Relaxed structures from a DFT study of CH2CHC adsorbed on Si-terminated TaSi2(10-12)

They can include metastable forms and reference structures, such as a clean host or a free molecule. Learned potentials proposed many of the starting structures, and made any amorphous part.

A slab (C3H3Si60Ta27), relaxed in rev-vdW-DF2 with the first 45 atoms held:
93
Lattice="14.3049 0 0 -4.6427 10.6756 0 0 0 22.5" pbc="T T F"
Si 10.787 1.638 6
Si 6.519 2.264 6.038
Si -0.298 5.197 6
Si 9.74 5.822 6.038
Si 2.923 8.755 6
Si -1.344 9.381 6.038
Si 13.721 0.529 6.488
Si 2.636 4.087 6.488
Si 5.857 7.646 6.488
Ta 8.317 0.564 6.88
Si 4.068 1.101 6.86
Ta 11.538 4.123 6.88
Si 7.289 4.66 6.86
Ta 0.454 7.681 6.88
Si 10.509 8.218 6.86
Ta 0.257 3.004 7.31
Ta 3.478 6.563 7.31
Ta 6.698 10.121 7.31
Ta 1.67 0.107 7.74
Ta 4.891 3.665 7.74
Ta 8.112 7.224 7.74
Si 9.069 3.049 7.759
Si -2.015 6.607 7.759
Si 1.205 10.166 7.759
Si 12.182 1.921 8.132
Si 1.098 5.48 8.132
Si 4.319 9.038 8.132
Si 6.761 2.045 8.581
Si 2.493 2.671 8.62
Si 9.981 5.604 8.581
Si 5.714 6.229 8.62
Si -1.103 9.162 8.581
Si 8.935 9.788 8.62
Si 9.695 0.936 9.069
Si -1.389 4.494 9.069
Si 1.831 8.053 9.069
Si 0.042 1.508 9.442
Si 3.263 5.067 9.442
Si 6.483 8.625 9.442
Ta 4.291 0.971 9.461
Ta 7.512 4.53 9.461
Ta 10.733 8.088 9.461
Ta 10.536 3.411 9.891
Ta -0.548 6.97 9.891
Ta 2.672 10.528 9.891
Ta 11.945 0.516 10.3
Si 5.049 3.476 10.315
Ta 0.875 4.085 10.329
Si 8.267 7.002 10.31
Ta 4.09 7.633 10.305
Si -2.825 10.558 10.303
Si 8.189 2.322 10.69
Si 11.395 5.883 10.693
Si 0.319 9.432 10.666
Si 12.769 3.084 11.172
Si 1.683 6.63 11.196
Si 4.915 10.202 11.168
Si 5.914 6.01 11.265
Si 9.125 9.567 11.265
Si 2.686 2.474 11.364
Si 5.693 1.304 11.659
Si 8.873 4.932 11.715
Si -2.236 8.469 11.718
Ta 0.272 1.395 12.015
Ta 3.502 4.97 12.027
Ta 6.708 8.515 12.036
Si 10.388 1.931 12.194
Si -0.714 5.522 12.218
Si 2.519 9.098 12.157
Ta 3.328 0.193 12.34
Ta 6.574 3.769 12.371
Ta 9.755 7.346 12.39
Ta 7.905 0.933 12.847
Ta 11.129 4.478 12.834
Ta 0.046 8.065 12.804
Si 12.19 0.28 12.939
Si 0.865 3.803 12.996
Si 4.255 7.46 12.956
Si -3.705 9.792 13.236
Si 4.327 2.652 13.256
Si 7.346 6.206 13.252
Si 12.763 2.638 13.589
Si 8.875 3.329 13.617
Si -2.22 6.892 13.638
Si 4.918 9.81 13.58
Si 0.986 10.437 13.624
Si 1.931 6.582 13.683
C 2.153 4.742 13.979
C 3.217 4.23 14.733
C 3.478 2.804 14.995
H 2.584 2.174 15.068
H 3.925 4.937 15.187
H 4.186 2.616 15.81

A slab (C3H3Si60Ta27), relaxed in rev-vdW-DF2 with the first 45 atoms held:
93
Lattice="14.3049 0 0 -4.6427 10.6756 0 0 0 22.5" pbc="T T F"
Si 10.787 1.638 6
Si 6.519 2.264 6.038
Si -0.298 5.197 6
Si 9.74 5.822 6.038
Si 2.923 8.755 6
Si -1.344 9.381 6.038
Si 13.721 0.529 6.488
Si 2.636 4.087 6.488
Si 5.857 7.646 6.488
Ta 8.317 0.564 6.88
Si 4.068 1.101 6.86
Ta 11.538 4.123 6.88
Si 7.289 4.66 6.86
Ta 0.454 7.681 6.88
Si 10.509 8.218 6.86
Ta 0.257 3.004 7.31
Ta 3.478 6.563 7.31
Ta 6.698 10.121 7.31
Ta 1.67 0.107 7.74
Ta 4.891 3.665 7.74
Ta 8.112 7.224 7.74
Si 9.069 3.049 7.759
Si -2.015 6.607 7.759
Si 1.205 10.166 7.759
Si 12.182 1.921 8.132
Si 1.098 5.48 8.132
Si 4.319 9.038 8.132
Si 6.761 2.045 8.581
Si 2.493 2.671 8.62
Si 9.981 5.604 8.581
Si 5.714 6.229 8.62
Si -1.103 9.162 8.581
Si 8.935 9.788 8.62
Si 9.695 0.936 9.069
Si -1.389 4.494 9.069
Si 1.831 8.053 9.069
Si 0.042 1.508 9.442
Si 3.263 5.067 9.442
Si 6.483 8.625 9.442
Ta 4.291 0.971 9.461
Ta 7.512 4.53 9.461
Ta 10.733 8.088 9.461
Ta 10.536 3.411 9.891
Ta -0.548 6.97 9.891
Ta 2.672 10.528 9.891
Ta 11.949 0.513 10.303
Si 5.065 3.467 10.31
Ta 0.861 4.072 10.298
Si 8.27 7.006 10.304
Ta 4.085 7.629 10.299
Si -2.823 10.556 10.297
Si 8.177 2.313 10.711
Si 11.403 5.882 10.692
Si 0.318 9.441 10.689
Si 12.776 3.071 11.165
Si 5.934 6.018 11.225
Si 1.693 6.631 11.16
Si 4.921 10.189 11.17
Si 2.679 2.462 11.273
Si 9.144 9.582 11.266
Si 5.614 1.38 11.734
Si 8.887 4.924 11.706
Si -2.223 8.47 11.71
Ta 0.292 1.409 12.026
Ta 3.515 4.974 12.012
Ta 6.736 8.531 12.019
Si 10.361 1.946 12.201
Si -0.683 5.484 12.202
Si 2.56 9.024 12.195
Ta 3.304 0.213 12.341
Ta 6.581 3.801 12.418
Ta 9.758 7.349 12.386
Ta 11.158 4.495 12.842
Ta 0.047 8.013 12.823
Si 12.171 0.305 12.945
Ta 7.874 0.922 12.875
Si 1.112 3.834 12.947
Si 4.384 7.34 12.953
Si 7.353 6.264 13.224
Si -3.696 9.791 13.242
Si 4.209 2.755 13.306
Si 12.806 2.677 13.571
Si 1.699 6.215 13.567
Si -2.217 6.876 13.617
Si 4.869 9.722 13.578
Si 0.987 10.342 13.562
Si 8.986 3.413 13.749
C 7.396 2.567 14.22
C 6.291 3.184 14.838
C 4.953 2.542 15.094
H 6.428 4.151 15.337
H 5.022 1.488 15.403
H 4.366 3.1 15.837

A slab (C3H3Si60Ta27), relaxed in rev-vdW-DF2 with the first 45 atoms held:
93
Lattice="14.3049 0 0 -4.6427 10.6756 0 0 0 22.5" pbc="T T F"
Si 10.787 1.638 6
Si 6.519 2.264 6.038
Si -0.298 5.197 6
Si 9.74 5.822 6.038
Si 2.923 8.755 6
Si -1.344 9.381 6.038
Si 13.721 0.529 6.488
Si 2.636 4.087 6.488
Si 5.857 7.646 6.488
Ta 8.317 0.564 6.88
Si 4.068 1.101 6.86
Ta 11.538 4.123 6.88
Si 7.289 4.66 6.86
Ta 0.454 7.681 6.88
Si 10.509 8.218 6.86
Ta 0.257 3.004 7.31
Ta 3.478 6.563 7.31
Ta 6.698 10.121 7.31
Ta 1.67 0.107 7.74
Ta 4.891 3.665 7.74
Ta 8.112 7.224 7.74
Si 9.069 3.049 7.759
Si -2.015 6.607 7.759
Si 1.205 10.166 7.759
Si 12.182 1.921 8.132
Si 1.098 5.48 8.132
Si 4.319 9.038 8.132
Si 6.761 2.045 8.581
Si 2.493 2.671 8.62
Si 9.981 5.604 8.581
Si 5.714 6.229 8.62
Si -1.103 9.162 8.581
Si 8.935 9.788 8.62
Si 9.695 0.936 9.069
Si -1.389 4.494 9.069
Si 1.831 8.053 9.069
Si 0.042 1.508 9.442
Si 3.263 5.067 9.442
Si 6.483 8.625 9.442
Ta 4.291 0.971 9.461
Ta 7.512 4.53 9.461
Ta 10.733 8.088 9.461
Ta 10.536 3.411 9.891
Ta -0.548 6.97 9.891
Ta 2.672 10.528 9.891
Ta 11.946 0.517 10.299
Si 5.06 3.449 10.318
Ta 0.863 4.072 10.301
Si 8.267 7.003 10.306
Ta 4.093 7.643 10.297
Si -2.818 10.563 10.321
Si 8.166 2.322 10.697
Si 11.388 5.87 10.688
Si 0.323 9.441 10.697
Si 2.717 2.452 11.188
Si 12.774 3.065 11.212
Si 5.936 6.016 11.248
Si 1.693 6.66 11.155
Si 4.916 10.199 11.154
Si 9.127 9.587 11.282
Si 8.858 4.908 11.724
Si -2.206 8.464 11.683
Si 5.593 1.364 11.791
Ta 0.304 1.402 12.026
Ta 3.508 5.007 11.998
Ta 6.719 8.523 12.033
Si 10.354 1.919 12.163
Si -0.742 5.512 12.169
Si 2.546 9.071 12.181
Ta 3.283 0.218 12.422
Ta 6.537 3.781 12.417
Ta 9.763 7.327 12.371
Ta 7.886 0.925 12.842
Ta 11.134 4.461 12.84
Ta 0.044 8.044 12.842
Si 1.205 4.23 12.918
Si 4.353 7.493 12.926
Si 12.185 0.419 12.968
Si 4.016 2.789 13.229
Si 7.351 6.223 13.25
Si -3.699 9.685 13.24
Si 8.873 3.309 13.631
Si 2.019 6.594 13.594
Si -2.217 6.866 13.637
Si 5.062 9.953 13.574
Si 1.036 10.375 13.627
Si 12.903 2.748 13.742
C 0.51 2.81 13.889
C 1.342 1.785 14.372
C 2.861 1.759 14.479
H 3.147 0.653 14.563
H 0.886 1.029 15.028
H 3.196 2.066 15.49

A slab (C3H3Si60Ta27), relaxed in rev-vdW-DF2 with the first 45 atoms held:
93
Lattice="14.3049 0 0 -4.6427 10.6756 0 0 0 22.5" pbc="T T F"
Si 10.787 1.638 6
Si 6.519 2.264 6.038
Si -0.298 5.197 6
Si 9.74 5.822 6.038
Si 2.923 8.755 6
Si -1.344 9.381 6.038
Si 13.721 0.529 6.488
Si 2.636 4.087 6.488
Si 5.857 7.646 6.488
Ta 8.317 0.564 6.88
Si 4.068 1.101 6.86
Ta 11.538 4.123 6.88
Si 7.289 4.66 6.86
Ta 0.454 7.681 6.88
Si 10.509 8.218 6.86
Ta 0.257 3.004 7.31
Ta 3.478 6.563 7.31
Ta 6.698 10.121 7.31
Ta 1.67 0.107 7.74
Ta 4.891 3.665 7.74
Ta 8.112 7.224 7.74
Si 9.069 3.049 7.759
Si -2.015 6.607 7.759
Si 1.205 10.166 7.759
Si 12.182 1.921 8.132
Si 1.098 5.48 8.132
Si 4.319 9.038 8.132
Si 6.761 2.045 8.581
Si 2.493 2.671 8.62
Si 9.981 5.604 8.581
Si 5.714 6.229 8.62
Si -1.103 9.162 8.581
Si 8.935 9.788 8.62
Si 9.695 0.936 9.069
Si -1.389 4.494 9.069
Si 1.831 8.053 9.069
Si 0.042 1.508 9.442
Si 3.263 5.067 9.442
Si 6.483 8.625 9.442
Ta 4.291 0.971 9.461
Ta 7.512 4.53 9.461
Ta 10.733 8.088 9.461
Ta 10.536 3.411 9.891
Ta -0.548 6.97 9.891
Ta 2.672 10.528 9.891
Ta 11.949 0.512 10.293
Si 5.045 3.44 10.316
Ta 0.867 4.071 10.335
Si 8.285 7.02 10.316
Ta 4.09 7.627 10.291
Si -2.823 10.56 10.312
Si 8.214 2.296 10.66
Si 11.391 5.888 10.705
Si 0.311 9.437 10.686
Si 2.749 2.461 11.182
Si 12.783 3.081 11.176
Si 5.957 6.016 11.239
Si 1.707 6.633 11.175
Si 4.898 10.199 11.163
Si 9.144 9.576 11.256
Si 5.647 1.315 11.68
Si -2.238 8.481 11.723
Si 8.855 4.922 11.773
Ta 0.28 1.402 12.029
Ta 6.714 8.553 12.006
Ta 3.571 4.987 12.095
Si 10.404 1.933 12.197
Si -0.694 5.5 12.186
Si 2.502 9.054 12.201
Ta 6.579 3.72 12.345
Ta 3.32 0.224 12.383
Ta 9.746 7.348 12.414
Ta 7.906 0.933 12.829
Ta 0.039 8.032 12.819
Si 12.199 0.295 12.93
Ta 11.135 4.48 12.854
Si 4.317 7.485 12.897
Si 1.263 3.748 13.024
Si 7.265 6.328 13.28
Si -3.752 9.773 13.262
Si 3.55 2.59 13.497
Si 12.802 2.674 13.578
Si 8.893 3.282 13.62
Si 1.577 6.149 13.579
Si -2.221 6.875 13.614
Si 4.979 9.859 13.582
Si 1.002 10.426 13.627
C 4.882 3.909 13.699
C 4.882 5.057 14.507
C 6.165 5.795 14.831
H 4.052 5.267 15.199
H 6.791 5.122 15.447
H 5.967 6.703 15.425

A slab (C3H3Si60Ta27), relaxed in rev-vdW-DF2 with the first 45 atoms held:
93
Lattice="14.3049 0 0 -4.6427 10.6756 0 0 0 22.5" pbc="T T F"
Si 10.787 1.638 6
Si 6.519 2.264 6.038
Si -0.298 5.197 6
Si 9.74 5.822 6.038
Si 2.923 8.755 6
Si -1.344 9.381 6.038
Si 13.721 0.529 6.488
Si 2.636 4.087 6.488
Si 5.857 7.646 6.488
Ta 8.317 0.564 6.88
Si 4.068 1.101 6.86
Ta 11.538 4.123 6.88
Si 7.289 4.66 6.86
Ta 0.454 7.681 6.88
Si 10.509 8.218 6.86
Ta 0.257 3.004 7.31
Ta 3.478 6.563 7.31
Ta 6.698 10.121 7.31
Ta 1.67 0.107 7.74
Ta 4.891 3.665 7.74
Ta 8.112 7.224 7.74
Si 9.069 3.049 7.759
Si -2.015 6.607 7.759
Si 1.205 10.166 7.759
Si 12.182 1.921 8.132
Si 1.098 5.48 8.132
Si 4.319 9.038 8.132
Si 6.761 2.045 8.581
Si 2.493 2.671 8.62
Si 9.981 5.604 8.581
Si 5.714 6.229 8.62
Si -1.103 9.162 8.581
Si 8.935 9.788 8.62
Si 9.695 0.936 9.069
Si -1.389 4.494 9.069
Si 1.831 8.053 9.069
Si 0.042 1.508 9.442
Si 3.263 5.067 9.442
Si 6.483 8.625 9.442
Ta 4.291 0.971 9.461
Ta 7.512 4.53 9.461
Ta 10.733 8.088 9.461
Ta 10.536 3.411 9.891
Ta -0.548 6.97 9.891
Ta 2.672 10.528 9.891
Ta 11.95 0.513 10.303
Si 5.06 3.448 10.325
Ta 0.863 4.079 10.295
Si 8.271 7.005 10.318
Ta 4.087 7.636 10.299
Si -2.819 10.557 10.308
Si 8.183 2.317 10.713
Si 11.403 5.889 10.683
Si 0.31 9.445 10.691
Si 2.683 2.449 11.209
Si 12.784 3.081 11.156
Si 5.904 5.996 11.223
Si 1.692 6.649 11.169
Si 4.916 10.193 11.18
Si 9.14 9.575 11.267
Si 5.642 1.359 11.698
Si 8.89 4.901 11.713
Si -2.22 8.486 11.714
Ta 0.286 1.407 12.02
Ta 3.486 4.969 12.019
Ta 6.71 8.522 12.027
Si 10.399 1.914 12.164
Si -0.666 5.493 12.198
Si 2.543 9.039 12.226
Ta 3.315 0.24 12.384
Ta 9.768 7.345 12.397
Ta 6.556 3.793 12.478
Ta 11.179 4.504 12.823
Ta 0.047 8.036 12.833
Ta 7.89 0.922 12.898
Si 1.112 3.832 12.932
Si 4.324 7.371 12.937
Si 12.202 0.286 12.95
Si 4.062 2.711 13.21
Si 7.366 6.264 13.165
Si -3.719 9.786 13.252
Si 12.825 2.687 13.56
Si 1.655 6.198 13.575
Si -2.206 6.885 13.612
Si 4.884 9.734 13.596
Si 0.971 10.408 13.602
Si 9.121 3.336 13.698
C 7.521 2.603 14.222
C 6.494 3.424 14.745
C 6.658 4.911 14.748
H 5.795 5.45 15.158
H 5.629 3.007 15.277
H 7.593 5.171 15.283

A slab (C3H3Si60Ta27), relaxed in rev-vdW-DF2 with the first 45 atoms held:
93
Lattice="14.3049 0 0 -4.6427 10.6756 0 0 0 22.5" pbc="T T F"
Si 10.787 1.638 6
Si 6.519 2.264 6.038
Si -0.298 5.197 6
Si 9.74 5.822 6.038
Si 2.923 8.755 6
Si -1.344 9.381 6.038
Si 13.721 0.529 6.488
Si 2.636 4.087 6.488
Si 5.857 7.646 6.488
Ta 8.317 0.564 6.88
Si 4.068 1.101 6.86
Ta 11.538 4.123 6.88
Si 7.289 4.66 6.86
Ta 0.454 7.681 6.88
Si 10.509 8.218 6.86
Ta 0.257 3.004 7.31
Ta 3.478 6.563 7.31
Ta 6.698 10.121 7.31
Ta 1.67 0.107 7.74
Ta 4.891 3.665 7.74
Ta 8.112 7.224 7.74
Si 9.069 3.049 7.759
Si -2.015 6.607 7.759
Si 1.205 10.166 7.759
Si 12.182 1.921 8.132
Si 1.098 5.48 8.132
Si 4.319 9.038 8.132
Si 6.761 2.045 8.581
Si 2.493 2.671 8.62
Si 9.981 5.604 8.581
Si 5.714 6.229 8.62
Si -1.103 9.162 8.581
Si 8.935 9.788 8.62
Si 9.695 0.936 9.069
Si -1.389 4.494 9.069
Si 1.831 8.053 9.069
Si 0.042 1.508 9.442
Si 3.263 5.067 9.442
Si 6.483 8.625 9.442
Ta 4.291 0.971 9.461
Ta 7.512 4.53 9.461
Ta 10.733 8.088 9.461
Ta 10.536 3.411 9.891
Ta -0.548 6.97 9.891
Ta 2.672 10.528 9.891
Ta 11.947 0.512 10.293
Si 5.051 3.445 10.345
Ta 0.86 4.065 10.321
Si 8.282 7.005 10.315
Ta 4.086 7.634 10.295
Si -2.825 10.555 10.305
Si 8.188 2.318 10.69
Si 11.408 5.884 10.7
Si 0.321 9.438 10.686
Si 2.738 2.446 11.166
Si 12.786 3.076 11.166
Si 5.933 6.039 11.22
Si 1.703 6.623 11.171
Si 4.902 10.201 11.163
Si 9.141 9.567 11.251
Si 5.65 1.353 11.699
Si 8.883 4.897 11.73
Si -2.22 8.465 11.719
Ta 0.272 1.383 12.024
Ta 6.715 8.548 12.01
Ta 3.558 4.932 12.078
Si 10.423 1.908 12.184
Si -0.681 5.491 12.182
Si 2.525 9.048 12.219
Ta 3.314 0.194 12.367
Ta 9.775 7.34 12.397
Ta 6.553 3.836 12.455
Ta 7.905 0.934 12.847
Ta 11.147 4.469 12.849
Ta 0.059 8.019 12.819
Si 12.215 0.287 12.935
Si 4.31 7.434 12.923
Si 1.207 3.768 13.008
Si 7.424 6.316 13.154
Si -3.737 9.759 13.245
Si 3.342 2.514 13.507
Si 12.842 2.698 13.571
Si 8.952 3.235 13.616
Si 1.624 6.147 13.592
Si -2.203 6.862 13.614
Si 4.944 9.818 13.577
Si 0.995 10.424 13.618
C 4.602 3.877 13.705
C 5.677 3.974 14.592
C 6.518 5.215 14.638
H 5.831 6.072 14.816
H 5.882 3.22 15.36
H 7.292 5.149 15.415
